Relaxed surfaces of KBaNb4TaO9 (P4mm)

Miller indices refer to the conventional cell with roughly a = 4.1 Å, c = 12.2 Å. A slab's termination, or an adsorbate's site, needn't be the most stable one. Unless it was free, the lattice is the bulk crystal's, which may come from another functional.

A (001) slab (1 Ba, 1 K, 4 Nb, 9 O and 1 Ta atoms), relaxed in RPBE with the first 9 atoms held:
16
Lattice="4.1893 0 0 0 4.1893 0 0 0 26.1961" pbc="T T F"
O 2.095 0 6.648
O 0 2.095 6.648
Ta 0 0 6.788
Nb 2.095 0 8.767
Nb 0 2.095 8.767
O 2.095 2.095 8.809
Nb 0 0 10.85
O 2.095 0 10.917
O 0 2.095 10.917
O 0 0 12.943
Ba 2.095 2.095 13.034
O 2.095 0 14.978
O 0 2.095 14.978
Nb 0 0 15.144
O 0 0 16.977
K 2.095 2.095 17.145

A (001) slab with H added as an adsorbate (4 Ba, 1 H, 4 K, 16 Nb, 36 O and 4 Ta atoms), relaxed in RPBE with the first 28 atoms held:
65
Lattice="8.3787 0 0 0 8.3787 0 0 0 26.1961" pbc="T T F"
K 2.095 2.095 6.521
K 6.284 2.095 6.521
K 2.095 6.284 6.521
K 6.284 6.284 6.521
O 0 0 6.692
O 4.189 0 6.692
O 0 4.189 6.692
O 4.189 4.189 6.692
Nb 0 0 8.525
Nb 4.189 0 8.525
Nb 0 4.189 8.525
Nb 4.189 4.189 8.525
O 2.095 0 8.688
O 6.284 0 8.688
O 0 2.095 8.688
O 4.189 2.095 8.688
O 2.095 4.189 8.688
O 6.284 4.189 8.688
O 0 6.284 8.688
O 4.189 6.284 8.688
O 0 0 10.695
O 4.189 0 10.695
Ba 2.095 2.095 10.672
Ba 6.284 2.095 10.672
O 0 4.189 10.695
O 4.189 4.189 10.695
Ba 2.095 6.284 10.672
Ba 6.284 6.284 10.672
O 2.091 0 12.764
Nb 4.186 0 12.8
O 6.28 0 12.764
Nb 8.375 0 12.803
O 4.185 2.094 12.775
O 8.375 2.095 12.764
O 2.09 4.189 12.775
Nb 4.186 4.189 12.803
O 6.281 4.189 12.775
Nb 8.375 4.189 12.8
O 4.185 6.285 12.775
O 8.375 6.284 12.764
Nb 2.092 0 14.91
Nb 6.275 0 14.911
O 2.088 2.094 14.87
Nb 4.184 2.093 14.928
O 6.28 2.094 14.87
Nb 8.373 2.098 14.91
Nb 2.088 4.189 14.928
Nb 6.279 4.189 14.928
O 2.088 6.285 14.87
Nb 4.184 6.285 14.928
O 6.28 6.285 14.87
Nb 8.373 6.281 14.91
Ta 4.183 0 16.922
Ta 4.183 4.189 16.914
Ta 8.372 4.189 16.922
O 2.1 0 17.023
O 6.266 0 17.024
Ta 8.373 0 17.044
O 4.183 2.096 17.039
O 8.373 2.106 17.023
O 2.09 4.189 17.039
O 6.277 4.189 17.039
O 4.183 6.283 17.039
O 8.373 6.272 17.023
H 8.377 0 18.856

A (001) slab with S added as an adsorbate (4 Ba, 4 K, 16 Nb, 36 O, 1 S and 4 Ta atoms), relaxed in RPBE with the first 28 atoms held:
65
Lattice="8.3787 0 0 0 8.3787 0 0 0 26.1961" pbc="T T F"
K 2.095 2.095 6.521
K 6.284 2.095 6.521
K 2.095 6.284 6.521
K 6.284 6.284 6.521
O 0 0 6.692
O 4.189 0 6.692
O 0 4.189 6.692
O 4.189 4.189 6.692
Nb 0 0 8.525
Nb 4.189 0 8.525
Nb 0 4.189 8.525
Nb 4.189 4.189 8.525
O 2.095 0 8.688
O 6.284 0 8.688
O 0 2.095 8.688
O 4.189 2.095 8.688
O 2.095 4.189 8.688
O 6.284 4.189 8.688
O 0 6.284 8.688
O 4.189 6.284 8.688
O 0 0 10.695
O 4.189 0 10.695
Ba 2.095 2.095 10.672
Ba 6.284 2.095 10.672
O 0 4.189 10.695
O 4.189 4.189 10.695
Ba 2.095 6.284 10.672
Ba 6.284 6.284 10.672
O 2.089 0.001 12.746
O 6.291 0.001 12.746
O 0.001 2.089 12.746
O 0.001 6.291 12.746
Nb 0.002 0.002 12.789
Nb 4.189 0 12.805
O 4.19 2.092 12.776
Nb 0 4.189 12.805
O 2.092 4.19 12.776
Nb 4.189 4.189 12.816
O 6.287 4.19 12.776
O 4.19 6.287 12.776
Nb 2.104 0 14.9
Nb 6.276 0 14.895
Nb 0 2.104 14.9
O 2.089 2.089 14.882
Nb 4.19 2.071 14.924
O 6.291 2.088 14.883
Nb 2.071 4.19 14.924
Nb 6.309 4.19 14.923
Nb 0 6.276 14.895
O 2.088 6.291 14.883
Nb 4.19 6.309 14.923
O 6.291 6.291 14.883
Ta 4.191 0 16.913
Ta 0 4.191 16.913
Ta 4.189 4.189 16.897
O 2.078 0.001 16.994
O 6.302 0.001 16.995
O 0.001 2.078 16.994
O 4.19 2.093 17.034
O 2.093 4.19 17.034
O 6.287 4.19 17.034
O 0.001 6.302 16.995
O 4.19 6.287 17.034
Ta 8.378 8.378 17.416
S 0.002 0.002 19.612

A (001) slab (4 Ba, 4 K, 16 Nb, 36 O and 4 Ta atoms), relaxed in RPBE with the first 28 atoms held:
64
Lattice="8.3787 0 0 0 8.3787 0 0 0 26.1961" pbc="T T F"
K 2.095 2.095 6.521
K 6.284 2.095 6.521
K 2.095 6.284 6.521
K 6.284 6.284 6.521
O 0 0 6.692
O 4.189 0 6.692
O 0 4.189 6.692
O 4.189 4.189 6.692
Nb 0 0 8.525
Nb 4.189 0 8.525
Nb 0 4.189 8.525
Nb 4.189 4.189 8.525
O 2.095 0 8.688
O 6.284 0 8.688
O 0 2.095 8.688
O 4.189 2.095 8.688
O 2.095 4.189 8.688
O 6.284 4.189 8.688
O 0 6.284 8.688
O 4.189 6.284 8.688
O 0 0 10.695
O 4.189 0 10.695
Ba 2.095 2.095 10.672
Ba 6.284 2.095 10.672
O 0 4.189 10.695
O 4.189 4.189 10.695
Ba 2.095 6.284 10.672
Ba 6.284 6.284 10.672
Nb 0 0 12.799
O 2.095 0 12.772
Nb 4.189 0 12.8
O 6.284 0 12.772
O 0 2.095 12.772
O 4.189 2.095 12.772
Nb 0 4.189 12.8
O 2.095 4.189 12.772
Nb 4.189 4.189 12.799
O 6.284 4.189 12.772
O 0 6.284 12.772
O 4.189 6.284 12.772
Nb 2.095 0 14.917
Nb 6.284 0 14.918
Nb 0 2.095 14.917
O 2.095 2.095 14.868
Nb 4.19 2.095 14.917
O 6.284 2.095 14.868
Nb 2.095 4.19 14.917
Nb 6.284 4.189 14.918
Nb 0 6.284 14.918
O 2.095 6.284 14.868
Nb 4.189 6.284 14.918
O 6.284 6.284 14.868
Ta 0 0 16.894
Ta 4.189 0 16.893
Ta 0 4.189 16.893
Ta 4.189 4.189 16.893
O 2.095 0 17.033
O 6.284 0 17.033
O 0 2.095 17.033
O 4.19 2.095 17.032
O 2.095 4.19 17.032
O 6.284 4.189 17.033
O 0 6.284 17.033
O 4.189 6.284 17.033
